Relaxed point defects in BiLaAl2O6 (R3)

Each is one defect in a periodic cell, named by the atoms that it adds and removes. Nearby atoms may have rearranged, and its site needn't be the most stable one. Unless it was free, the lattice is the bulk crystal's, which may come from another functional.

One O vacancy (Al16Bi8La8O47), relaxed in r2SCAN:
79
Lattice="-5.371 -3.1009 -8.7701 0 -6.2018 8.7701 0 0 26.3102" pbc="T T T"
Al -5.345 -3.106 -8.675
Bi -5.314 -3.132 -5.199
Al -5.367 -6.196 -4.319
O -3.917 -2.565 -3.396
Al -5.364 -3.101 -2.127
O -4.152 -4.062 -1.067
Al -2.693 -4.661 0.048
O -2.829 -3.068 1.05
O -3.98 -5.589 1.091
O -1.306 -0.92 1.084
La -5.348 -3.09 1.179
Al -5.344 -6.216 2.292
O -4.054 -7.269 3.265
O -1.379 -2.491 3.282
O -3.99 -2.381 3.321
O -5.138 -4.718 3.387
Bi -2.79 -4.444 3.593
Al -2.689 -7.615 4.534
O -1.32 -4.043 5.429
O -2.942 -6.123 5.506
O -3.93 -3.711 5.511
O -0.207 -1.503 5.46
Al -2.674 -4.646 6.681
O -5.106 -7.748 7.692
O -1.397 -5.638 7.673
O -2.403 -3.106 7.72
O -4.088 -5.212 7.784
Bi -2.696 -7.737 8.005
Bi -0.043 -3.119 8.013
Al -2.698 -1.565 8.802
O -3.89 -6.888 9.832
O -0.21 -4.573 9.815
O -3.98 -2.521 9.812
O -1.203 -2.143 9.835
La -2.719 -4.684 10.013
Al -2.687 -7.725 11.066
O -2.486 -6.218 12.146
O -3.991 -3.851 12.119
O -1.4 -3.715 12.101
Bi -2.783 -1.738 12.362
Al -2.678 -4.688 13.208
O -2.802 -3.03 14.244
O -1.315 -0.875 14.229
La -2.726 -7.719 14.32
O -1.18 -5.246 14.257
La -0.042 -3.047 14.378
O -3.838 -5.477 14.473
O -4.14 -7.228 16.422
O -1.495 -6.743 16.448
Bi -2.775 -4.773 16.502
O -1.367 -2.443 16.457
O -5.098 -4.709 16.608
Bi -0.005 -0.042 16.784
Al -0.008 -3.111 17.594
O -2.949 -6.162 18.541
O -1.281 -4.023 18.646
O -0.168 -1.525 18.665
O -3.935 -3.646 18.823
Al -2.705 -4.776 19.697
Al -0.009 -0.005 19.848
O -5.132 -7.712 20.841
O -1.353 -5.574 20.75
O -4.036 -5.178 20.944
Bi -0.569 -3.153 20.991
Al -0.032 -6.192 21.967
O -0.205 -4.541 22.912
O -3.947 -6.887 23.031
O -1.223 -2.099 23.109
La -2.701 -4.729 23.168
Al -2.676 -7.746 24.223
Al -0.017 -3.114 24.184
O -1.436 -3.73 25.249
O -4.085 -8.407 25.289
O -2.503 -6.212 25.275
O -1.22 -5.324 27.395
La -2.693 -7.741 27.464
La -0.06 -3.126 27.489
O -1.382 -6.862 29.697
La 0.001 -6.184 31.905
